Relaxed surfaces of HgZn15S16Ga2Cl12Al2 (P-4)

Miller indices refer to the conventional cell with roughly a = 5.4 Å, c = 36.7 Å. A slab's termination, or an adsorbate's site, needn't be the most stable one. Unless it was free, the lattice is the bulk crystal's, which may come from another functional.

A (001) slab (2 Al, 12 Cl, 2 Ga, 1 Hg, 16 S and 15 Zn atoms), relaxed in r2SCAN+rVV10:
48
Lattice="5.401 0 0 0 5.401 0 0 0 47.4236" pbc="T T F"
Cl 4.015 1.417 7.005
Cl 1.386 3.984 7.005
Al 2.7 2.7 7.981
Cl 1.443 1.482 9.389
Cl 3.958 3.919 9.389
Zn 2.7 0 10.581
Cl 4.174 1.263 11.775
Cl 1.227 4.137 11.775
Ga 0 0 13.282
S 1.407 1.414 14.213
S 3.994 3.987 14.213
Zn 2.7 0 15.563
Zn 0 2.7 15.573
S 4.038 1.36 16.903
S 1.363 4.041 16.903
Zn 0 0 18.21
Zn 2.7 2.7 18.263
S 1.335 1.335 19.57
S 4.066 4.066 19.57
Zn 2.7 0 20.904
Zn 0 2.7 20.905
S 3.964 1.437 22.227
S 1.437 3.964 22.227
Hg 0 0 23.712
Zn 2.7 2.7 23.712
S 1.437 1.437 25.197
S 3.964 3.964 25.197
Zn 2.7 0 26.519
Zn 0 2.7 26.519
S 4.066 1.335 27.854
S 1.335 4.066 27.854
Zn 0 0 29.214
Zn 2.7 2.7 29.161
S 1.36 1.363 30.52
S 4.041 4.038 30.52
Zn 2.7 0 31.85
Zn 0 2.7 31.86
S 3.987 1.407 33.211
S 1.414 3.994 33.211
Ga 0 0 34.142
Cl 1.263 1.227 35.649
Cl 4.137 4.174 35.649
Zn 0 2.7 36.843
Cl 3.919 1.443 38.034
Cl 1.482 3.958 38.034
Al 2.7 2.7 39.442
Cl 1.417 1.386 40.419
Cl 3.984 4.015 40.419

A (001) slab (4 Al, 24 Cl, 4 Ga, 2 Hg, 32 S and 30 Zn atoms), relaxed in r2SCAN+rVV10 with the first 50 atoms held:
96
Lattice="5.401 0 0 0 5.401 0 0 0 83.3587" pbc="T T F"
Hg 0 0 23.712
Zn 2.7 2.7 23.712
S 1.437 1.437 25.196
S 3.964 3.964 25.196
Zn 2.7 0 26.516
Zn 0 2.7 26.517
S 4.066 1.335 27.85
S 1.335 4.066 27.85
Zn 0 0 29.209
Zn 2.7 2.7 29.156
S 1.36 1.363 30.513
S 4.041 4.038 30.513
Zn 2.7 0 31.841
Zn 0 2.7 31.852
S 3.986 1.408 33.201
S 1.415 3.993 33.201
Ga 0 0 34.128
Cl 1.266 1.229 35.631
Cl 4.135 4.172 35.631
Zn 0 2.7 36.824
Cl 3.917 1.438 38.007
Cl 1.484 3.963 38.007
Al 2.7 2.7 39.41
Cl 1.399 1.373 40.354
Cl 4.002 4.028 40.354
Cl 4.028 1.399 43.005
Cl 1.373 4.002 43.005
Al 2.7 2.7 43.949
Cl 1.438 1.484 45.352
Cl 3.963 3.917 45.352
Zn 2.7 0 46.534
Cl 4.172 1.266 47.728
Cl 1.229 4.135 47.728
Ga 0 0 49.23
S 1.408 1.415 50.158
S 3.993 3.986 50.158
Zn 2.7 0 51.507
Zn 0 2.7 51.517
S 4.038 1.36 52.845
S 1.363 4.041 52.845
Zn 0 0 54.15
Zn 2.7 2.7 54.203
S 1.335 1.335 55.509
S 4.066 4.066 55.509
Zn 2.7 0 56.842
Zn 0 2.7 56.843
S 3.964 1.437 58.163
S 1.437 3.964 58.163
Hg 0 0 59.647
Zn 2.7 2.7 59.647
Cl 4.015 1.417 7.005
Cl 1.386 3.984 7.005
Al 2.7 2.7 7.981
Cl 1.443 1.482 9.389
Cl 3.958 3.919 9.389
Zn 2.7 0 10.581
Cl 4.174 1.263 11.775
Cl 1.227 4.137 11.775
Ga 0 0 13.282
S 1.407 1.414 14.213
S 3.994 3.987 14.213
Zn 2.7 0 15.563
Zn 0 2.7 15.573
S 4.038 1.36 16.903
S 1.363 4.041 16.903
Zn 0 0 18.21
Zn 2.7 2.7 18.263
S 1.335 1.335 19.57
S 4.066 4.066 19.57
Zn 2.7 0 20.904
Zn 0 2.7 20.905
S 3.964 1.437 22.227
S 1.437 3.964 22.227
S 1.437 1.437 61.132
S 3.964 3.964 61.132
Zn 2.7 0 62.454
Zn 0 2.7 62.455
S 4.066 1.335 63.789
S 1.335 4.066 63.789
Zn 0 0 65.149
Zn 2.7 2.7 65.096
S 1.36 1.363 66.455
S 4.041 4.038 66.455
Zn 2.7 0 67.785
Zn 0 2.7 67.795
S 3.987 1.407 69.146
S 1.414 3.994 69.146
Ga 0 0 70.077
Cl 1.263 1.227 71.584
Cl 4.137 4.174 71.584
Zn 0 2.7 72.778
Cl 3.919 1.443 73.969
Cl 1.482 3.958 73.969
Al 2.7 2.7 75.377
Cl 1.417 1.386 76.354
Cl 3.984 4.015 76.354
